Relaxed surfaces of BaSi2Al2O8 (P-3)

Miller indices refer to the conventional cell with roughly a = 5.3 Å, c = 7.8 Å. A slab's termination, or an adsorbate's site, needn't be the most stable one. Unless it was free, the lattice is the bulk crystal's, which may come from another functional.

A (01-11) slab (6 Al, 3 Ba, 24 O and 6 Si atoms), relaxed in r2SCAN:
39
Lattice="5.2979 0 0 -2.6489 9.0706 0 0 0 26.6563" pbc="T T F"
O -1.051 6.455 8.034
O 2.696 3.658 8.391
Al 3.091 5.281 8.691
O 2.746 0.977 8.824
O 1.62 6.21 9.012
Ba 5.256 0.014 9.316
Si 0.026 6.365 9.261
Si 2.456 2.416 9.416
O -0.718 5.022 9.936
O 0.887 2.492 9.964
O -0.218 7.622 10.231
O 3.427 2.698 10.749
Al -0.309 3.486 10.743
Al 0.063 7.901 11.922
O 1.558 8.824 12.039
O 0.212 3.735 12.402
O -1.162 9.006 12.516
O 0.039 6.382 12.709
Si 2.687 8.737 13.214
Ba 2.649 2.321 13.328
Si -0.038 4.975 13.443
O 2.61 7.33 13.947
O 3.811 4.706 14.141
O -0.212 0.906 14.255
O 1.09 4.888 14.617
Al 2.586 5.812 14.734
Al 0.309 1.155 15.913
O 1.871 1.944 15.907
O 2.867 6.09 16.425
O 4.411 2.149 16.692
O -1.931 8.691 16.72
Si 2.842 2.226 17.24
Ba 0.042 4.628 17.34
Si 2.623 7.347 17.395
O 1.029 7.502 17.645
O 2.552 3.664 17.832
Al -0.442 8.431 17.965
O 2.602 0.983 18.266
O -1.598 7.258 18.622

A (0001) slab (8 Al, 4 Ba, 32 O and 8 Si atoms), relaxed in r2SCAN:
52
Lattice="5.2979 0 0 0 9.1762 0 0 0 31.4493" pbc="T T F"
Ba 0.005 0.011 8.614
O 1.237 2.202 9.494
O 4.066 2.188 9.497
O 5.286 4.526 9.474
O 1.313 7.012 9.503
O 4.003 7.029 9.509
O 2.643 9.155 9.492
Si 5.296 3.068 10.094
Si 2.653 7.643 10.132
Al 2.647 1.576 10.242
Al 0.005 6.07 10.184
O 5.294 3.042 11.694
O 2.653 7.665 11.718
O 2.64 1.523 11.937
O 0.012 6.121 11.897
Al 5.285 3.062 13.397
Al 2.663 7.644 13.424
Si 2.637 1.528 13.525
Si 0.014 6.118 13.483
O 2.3 0.045 14.121
O 4.089 1.982 14.113
O 1.52 2.563 14.111
O 4.938 4.644 14.083
O 1.478 6.529 14.089
O 4.222 7.177 14.091
Ba 5.288 0.018 15.736
Ba 2.659 4.57 15.714
O 1.129 2.025 17.339
O 3.857 2.606 17.336
O 0.349 4.543 17.329
O 3.725 6.587 17.359
O 1.171 7.235 17.36
O 3.009 9.12 17.366
Si 0.012 3.06 17.925
Al 5.284 6.12 18.025
Si 2.635 7.646 17.966
Al 2.661 1.526 18.053
O 0.009 3.065 19.512
O 2.637 7.643 19.552
O 5.294 6.1 19.732
O 2.652 1.546 19.755
Al 0.002 3.012 21.207
Si 5.294 6.121 21.317
Al 2.644 7.694 21.265
Si 2.651 1.52 21.355
O 3.944 6.735 21.94
O 1.335 6.752 21.946
O 2.661 0.062 21.975
O 1.412 2.387 21.955
O 3.881 2.4 21.952
O 0.006 4.609 21.957
Ba 2.644 4.577 22.835

A (10-10) slab (12 Al, 6 Ba, 48 O and 12 Si atoms), relaxed in r2SCAN:
78
Lattice="7.8247 0 0 0 10.5957 0 0 0 29.5643" pbc="T T F"
Ba 0.065 0.016 7.832
O 1.066 8.347 7.888
O 0.973 2.215 8.161
O 3.596 7.915 8.898
O 3.51 2.454 8.953
Si 2.008 8.253 9.144
Si 1.929 2.752 9.293
O 6.076 0.851 9.818
O 1.774 4.294 9.772
O 1.87 9.751 9.851
Al 4.795 2.123 9.989
O 6.158 6.28 10.032
Al 4.798 7.422 9.992
O 1.563 7.196 10.363
O 1.607 1.891 10.724
O 5.469 3.577 10.725
Al 2.193 5.614 10.754
O 5.454 8.887 10.783
O 3.968 5.944 10.942
Al 2.286 0.319 11.024
Si 5.467 5.177 11.01
Si 5.487 10.486 11.016
O 4.041 0.713 11.089
O 6.272 0.189 12.404
O 1.583 5.259 12.39
Ba 7.81 7.908 12.382
O 6.173 5.344 12.476
O 1.674 10.278 12.543
Ba 0.015 2.82 12.564
O 3.788 5.28 13.932
Si 2.201 5.391 13.892
Si 2.255 0.029 14.021
O 3.85 0.001 14
Al 5.557 10.539 14.007
Al 5.486 5.21 14.092
O 1.672 1.491 14.45
O 1.605 6.787 14.489
O 6.194 8.987 14.488
O 6.243 3.77 14.768
O 1.582 4.177 14.796
O 6.22 1.159 15.076
O 6.153 6.455 15.114
O 1.631 9.555 15.076
Al 2.339 2.737 15.473
Si 5.57 7.917 15.543
O 4.036 2.666 15.633
O 3.975 7.945 15.565
Al 2.268 8.003 15.557
Si 5.624 2.556 15.672
Ba 7.809 5.127 17
O 6.15 8.264 17.022
O 1.651 2.603 17.089
Ba 0.015 0.038 17.182
O 6.241 2.688 17.174
O 1.553 7.758 17.161
O 3.784 7.233 18.475
Al 5.539 7.628 18.54
Si 2.338 8.057 18.549
O 3.856 2.003 18.622
Si 2.357 2.77 18.554
Al 5.631 2.333 18.81
O 2.355 4.37 18.84
O 6.218 6.056 18.84
O 2.371 9.656 18.781
O 6.262 0.751 19.201
O 1.667 1.667 19.532
Al 3.027 0.525 19.572
Al 3.03 5.824 19.575
O 1.749 7.096 19.746
O 5.955 8.792 19.714
O 6.051 3.653 19.793
Si 5.896 5.195 20.272
Si 5.816 10.29 20.42
O 4.314 5.492 20.611
O 4.228 0.032 20.666
O 6.852 5.732 21.404
Ba 7.759 7.931 21.732
O 6.759 10.196 21.676
